Relaxed structures from a DFT study of Si on C's site next to interstitial O in SiC (P63mc); 4H polytype

They can include metastable forms, forms that only their symmetry keeps from distorting, and reference structures, such as a clean host or a free molecule. Many lattices were held, and may come from another functional. Learned potentials proposed many of the starting structures, and made any amorphous part.

A supercell with the defect (47 C, 1 O and 49 Si atoms, charge -2), relaxed in r2SCAN:
97
Lattice="9.2337 5.3311 0 -9.2337 5.3311 0 0 5.3311 10.0772" pbc="T T T"
Si -4.675 7.949 0.02
Si 1.597 7.95 0.021
Si -1.537 2.918 0.128
Si 5.949 5.197 0.079
Si 0.209 10.528 0.079
C 1.535 2.656 1.878
C -6.153 5.322 1.888
C -3.079 5.342 1.888
C 0.002 5.343 1.888
C 3.076 5.322 1.888
C -4.65 7.983 1.909
C -1.539 8.001 1.883
C 1.573 7.984 1.91
C 4.622 7.987 1.876
C -1.539 2.725 1.99
C 6.11 5.313 1.951
C 0.046 10.643 1.952
Si 0.009 1.778 2.53
Si -4.618 4.433 2.506
Si 1.542 4.433 2.506
Si -6.167 7.093 2.537
Si -3.087 7.123 2.509
Si 0.011 7.123 2.509
Si 3.092 7.093 2.537
Si 6.149 7.11 2.529
Si -1.538 9.78 2.511
Si 4.591 4.422 2.561
Si -1.538 4.481 2.569
Si 1.567 9.753 2.562
C 1.56 4.428 4.377
C -1.538 4.469 4.438
C -6.162 7.098 4.427
C -3.082 7.132 4.381
C 0.007 7.132 4.381
C 3.086 7.098 4.427
C 6.144 7.107 4.406
C -4.628 9.762 4.438
C -1.538 9.8 4.387
C 1.552 9.763 4.438
C 4.597 9.757 4.376
C 0.014 12.439 4.407
Si -3.12 5.348 4.987
Si 0.043 5.349 4.988
Si -1.538 8.029 5
Si 7.695 7.984 5.027
Si -3.081 10.666 5.04
Si 0.004 10.667 5.04
Si 3.077 5.324 5.053
Si -7.7 8 5.063
Si -4.62 7.991 5.053
Si 1.544 7.992 5.053
Si 4.623 8 5.063
Si 3.08 10.656 5.053
C 0.147 5.388 6.784
C -1.539 8.036 6.837
C 6.008 10.718 6.782
C -1.54 13.207 6.845
C -4.63 8.009 6.939
C 1.553 8.011 6.938
C 4.634 8.013 6.937
C -3.086 10.646 6.922
C 0.006 10.648 6.923
C -6.131 10.666 6.931
C 3.052 10.666 6.932
C 1.52 13.346 6.937
Si -1.54 6.149 7.307
Si 1.572 6.231 7.533
Si -3.068 8.875 7.54
Si -0.011 8.877 7.541
Si -1.54 11.524 7.528
Si 4.583 11.561 7.533
Si -6.175 8.892 7.556
Si 3.095 8.891 7.557
Si 6.267 8.963 7.582
Si -4.602 11.57 7.551
Si 1.521 11.572 7.551
Si -0.114 14.295 7.582
O 7.693 9.821 8.101
C 1.618 6.211 9.444
C 0.028 8.95 9.45
C 4.538 11.541 9.443
C -1.54 11.555 9.44
Si -1.539 6.254 9.461
C 6.053 8.784 9.508
C -6.138 8.875 9.456
C -3.104 8.947 9.451
C 3.059 8.875 9.457
C -4.622 11.539 9.453
C 1.543 11.541 9.452
C 0.1 14.116 9.509
Si -4.605 7.985 10.062
Si 1.528 7.985 10.063
Si -6.12 10.645 10.068
Si 3.044 10.645 10.068
Si -3.085 10.697 10.065
Si 0.008 10.699 10.065
Si -1.539 13.338 10.069

A supercell with the defect (47 C, 1 O and 49 Si atoms, charge -2), relaxed in HSE06:
97
Lattice="9.2337 5.3311 0 -9.2337 5.3311 0 0 5.3311 10.0772" pbc="T T T"
Si -4.676 7.948 0.02
Si 1.599 7.949 0.02
Si -1.537 2.921 0.131
Si 5.947 5.195 0.078
Si 0.21 10.527 0.079
C 1.535 2.657 1.878
C -6.153 5.322 1.888
C -3.079 5.342 1.888
C 0.002 5.342 1.888
C 3.076 5.322 1.888
C -4.65 7.983 1.909
C -1.539 8.001 1.882
C 1.573 7.984 1.91
C 4.622 7.987 1.876
C -1.539 2.726 1.992
C 6.109 5.312 1.951
C 0.046 10.643 1.951
Si 0.009 1.778 2.529
Si -4.618 4.433 2.505
Si 1.542 4.433 2.506
Si -6.168 7.093 2.537
Si -3.087 7.123 2.508
Si 0.011 7.124 2.508
Si 3.093 7.093 2.537
Si 6.149 7.11 2.528
Si -1.538 9.78 2.509
Si 4.591 4.422 2.561
Si -1.538 4.482 2.57
Si 1.567 9.753 2.562
C 1.56 4.427 4.376
C -1.538 4.469 4.439
C -6.163 7.098 4.427
C -3.083 7.131 4.381
C 0.008 7.132 4.381
C 3.087 7.098 4.427
C 6.144 7.107 4.406
C -4.628 9.762 4.438
C -1.538 9.8 4.386
C 1.552 9.763 4.438
C 4.597 9.757 4.376
C 0.014 12.439 4.407
Si -3.12 5.348 4.986
Si 0.043 5.349 4.987
Si -1.538 8.028 4.998
Si 7.695 7.984 5.026
Si -3.081 10.666 5.039
Si 0.004 10.666 5.039
Si 3.077 5.324 5.053
Si -7.7 8.001 5.064
Si -4.621 7.99 5.053
Si 1.544 7.991 5.052
Si 4.624 8.001 5.064
Si 3.08 10.656 5.053
C 0.145 5.387 6.785
C -1.539 8.034 6.836
C 6.01 10.716 6.783
C -1.54 13.21 6.847
C -4.631 8.009 6.94
C 1.553 8.011 6.939
C 4.637 8.015 6.939
C -3.085 10.645 6.923
C 0.006 10.647 6.923
C -6.131 10.666 6.931
C 3.052 10.666 6.932
C 1.518 13.347 6.938
Si -1.54 6.146 7.305
Si 1.572 6.231 7.535
Si -3.067 8.873 7.54
Si -0.012 8.875 7.541
Si -1.54 11.524 7.529
Si 4.583 11.561 7.534
Si -6.176 8.892 7.556
Si 3.096 8.891 7.557
Si 6.27 8.965 7.583
Si -4.601 11.571 7.551
Si 1.521 11.573 7.551
Si -0.116 14.297 7.583
O 7.693 9.822 8.109
C 1.618 6.211 9.445
C 4.537 11.541 9.443
C -1.54 11.556 9.44
Si -1.539 6.255 9.46
C 6.052 8.784 9.507
C -6.137 8.875 9.456
C -3.104 8.947 9.451
C 3.059 8.874 9.457
C 0.028 8.95 9.45
C -4.622 11.539 9.452
C 1.544 11.541 9.452
C 0.101 14.115 9.507
Si -4.604 7.985 10.062
Si 1.527 7.985 10.063
Si -6.12 10.644 10.068
Si 3.043 10.644 10.068
Si -3.085 10.698 10.065
Si 0.008 10.7 10.064
Si -1.539 13.34 10.065

A supercell with the defect (47 C, 1 O and 49 Si atoms, charge -2), relaxed in PBEsol:
97
Lattice="9.2337 5.3311 0 -9.2337 5.3311 0 0 5.3311 10.0772" pbc="T T T"
Si -4.681 7.943 0.022
Si 1.604 7.945 0.023
Si -1.536 2.922 0.132
Si 5.942 5.191 0.081
Si 0.216 10.522 0.082
C 1.534 2.655 1.876
C -6.154 5.321 1.888
C -3.08 5.341 1.887
C 0.002 5.341 1.887
C 3.077 5.321 1.887
C -4.652 7.982 1.91
C -1.539 8.002 1.879
C 1.575 7.983 1.911
C 4.622 7.986 1.875
C -1.539 2.722 1.994
C 6.109 5.313 1.953
C 0.046 10.643 1.953
Si 0.008 1.777 2.529
Si -4.619 4.431 2.503
Si 1.542 4.432 2.504
Si -6.17 7.092 2.538
Si -3.087 7.124 2.506
Si 0.011 7.124 2.506
Si 3.095 7.092 2.538
Si 6.15 7.109 2.528
Si -1.538 9.782 2.507
Si 4.59 4.42 2.563
Si -1.538 4.481 2.568
Si 1.568 9.752 2.563
C 1.561 4.426 4.375
C -1.537 4.471 4.439
C -6.163 7.098 4.428
C -3.082 7.133 4.379
C 0.007 7.134 4.379
C 3.088 7.098 4.428
C 6.144 7.109 4.407
C -4.628 9.762 4.44
C -1.537 9.803 4.383
C 1.552 9.763 4.44
C 4.596 9.756 4.374
C 0.014 12.44 4.408
Si -3.12 5.348 4.981
Si 0.043 5.35 4.982
Si -1.538 8.032 4.993
Si 7.695 7.989 5.026
Si -3.081 10.667 5.039
Si 0.004 10.668 5.04
Si 3.076 5.324 5.055
Si -7.7 8.001 5.064
Si -4.62 7.989 5.054
Si 1.544 7.991 5.053
Si 4.623 8.001 5.065
Si 3.081 10.655 5.055
C 0.145 5.386 6.784
C -1.538 8.04 6.833
C 6.01 10.715 6.782
C -4.63 8.009 6.94
C 1.553 8.011 6.939
C 4.638 8.017 6.94
C -3.085 10.646 6.922
C 0.006 10.649 6.923
C -6.131 10.667 6.933
C 3.052 10.666 6.934
C -1.54 13.222 6.853
C 1.516 13.35 6.939
Si -1.54 6.162 7.285
Si 1.572 6.233 7.537
Si -3.068 8.874 7.541
Si -0.011 8.877 7.541
Si -1.541 11.526 7.531
Si 4.583 11.562 7.536
Si -6.175 8.893 7.557
Si 3.095 8.892 7.558
Si 6.26 8.965 7.584
Si -4.601 11.571 7.552
Si 1.52 11.573 7.552
Si -0.107 14.297 7.584
O 7.693 9.84 8.134
C 1.618 6.21 9.443
C -3.104 8.944 9.448
C 0.028 8.948 9.447
C 4.537 11.541 9.442
C -1.54 11.556 9.439
Si -1.539 6.246 9.453
C 6.049 8.779 9.506
C -6.136 8.873 9.456
C 3.057 8.872 9.456
C -4.622 11.535 9.451
C 1.543 11.538 9.451
C 0.103 14.111 9.506
Si -4.601 7.982 10.061
Si 1.525 7.982 10.062
Si -6.12 10.641 10.069
Si 3.043 10.641 10.068
Si -3.082 10.695 10.065
Si 0.006 10.698 10.064
Si -1.539 13.341 10.062

A supercell with the defect (47 C, 1 O and 49 Si atoms, charge -2), relaxed in RPBE:
97
Lattice="9.2337 5.3311 0 -9.2337 5.3311 0 0 5.3311 10.0772" pbc="T T T"
Si -4.683 7.944 0.023
Si 1.605 7.945 0.024
Si -1.536 2.921 0.131
Si 5.944 5.192 0.082
Si 0.214 10.524 0.082
C 1.534 2.655 1.876
C -6.154 5.321 1.888
C -3.08 5.341 1.887
C 0.002 5.342 1.886
C 3.077 5.321 1.888
C -4.652 7.982 1.911
C -1.539 8.002 1.88
C 1.575 7.982 1.912
C 4.623 7.986 1.875
C -1.539 2.722 1.994
C 6.11 5.313 1.953
C 0.046 10.643 1.954
Si 0.008 1.777 2.529
Si -4.619 4.431 2.504
Si 1.542 4.432 2.504
Si -6.17 7.091 2.538
Si -3.087 7.124 2.506
Si 0.011 7.124 2.506
Si 3.095 7.092 2.538
Si 6.149 7.109 2.528
Si -1.538 9.781 2.507
Si 4.59 4.421 2.563
Si -1.538 4.481 2.567
Si 1.568 9.752 2.563
C 1.561 4.426 4.375
C -1.538 4.471 4.438
C -6.163 7.098 4.428
C -3.082 7.133 4.379
C 0.007 7.134 4.379
C 3.087 7.098 4.428
C 6.144 7.109 4.406
C -4.628 9.762 4.44
C -1.537 9.804 4.384
C 1.552 9.763 4.44
C 4.596 9.756 4.374
C 0.014 12.44 4.407
Si -3.12 5.349 4.981
Si 0.043 5.35 4.982
Si -1.538 8.032 4.993
Si 7.695 7.988 5.025
Si -3.081 10.667 5.039
Si 0.004 10.668 5.04
Si 3.076 5.324 5.054
Si -7.7 8.001 5.064
Si -4.62 7.989 5.054
Si 1.544 7.991 5.053
Si 4.623 8.001 5.064
Si 3.081 10.655 5.054
C 0.146 5.386 6.783
C -1.538 8.042 6.833
C 6.01 10.716 6.781
C -4.63 8.009 6.94
C 1.552 8.011 6.939
C 4.638 8.016 6.94
C -3.086 10.647 6.923
C 0.006 10.649 6.923
C -6.13 10.667 6.933
C 3.052 10.666 6.934
C -1.54 13.219 6.851
C 1.516 13.349 6.939
Si -1.54 6.166 7.289
Si 1.571 6.233 7.536
Si -3.067 8.875 7.541
Si -0.011 8.877 7.541
Si -1.541 11.526 7.53
Si 4.584 11.562 7.536
Si -6.175 8.892 7.557
Si 3.095 8.892 7.558
Si 6.258 8.963 7.583
Si -4.602 11.571 7.552
Si 1.521 11.573 7.552
Si -0.105 14.295 7.583
O 7.693 9.837 8.135
C 1.618 6.21 9.443
C -3.104 8.944 9.447
C 0.028 8.948 9.446
C 4.538 11.541 9.441
C -1.54 11.557 9.438
Si -1.539 6.249 9.454
C 6.048 8.778 9.508
C -6.135 8.873 9.455
C 3.056 8.872 9.456
C -4.622 11.535 9.451
C 1.544 11.538 9.451
C 0.105 14.11 9.508
Si -4.601 7.982 10.061
Si 1.524 7.982 10.062
Si -6.121 10.641 10.069
Si 3.044 10.641 10.068
Si -3.082 10.696 10.065
Si 0.005 10.699 10.064
Si -1.539 13.341 10.063
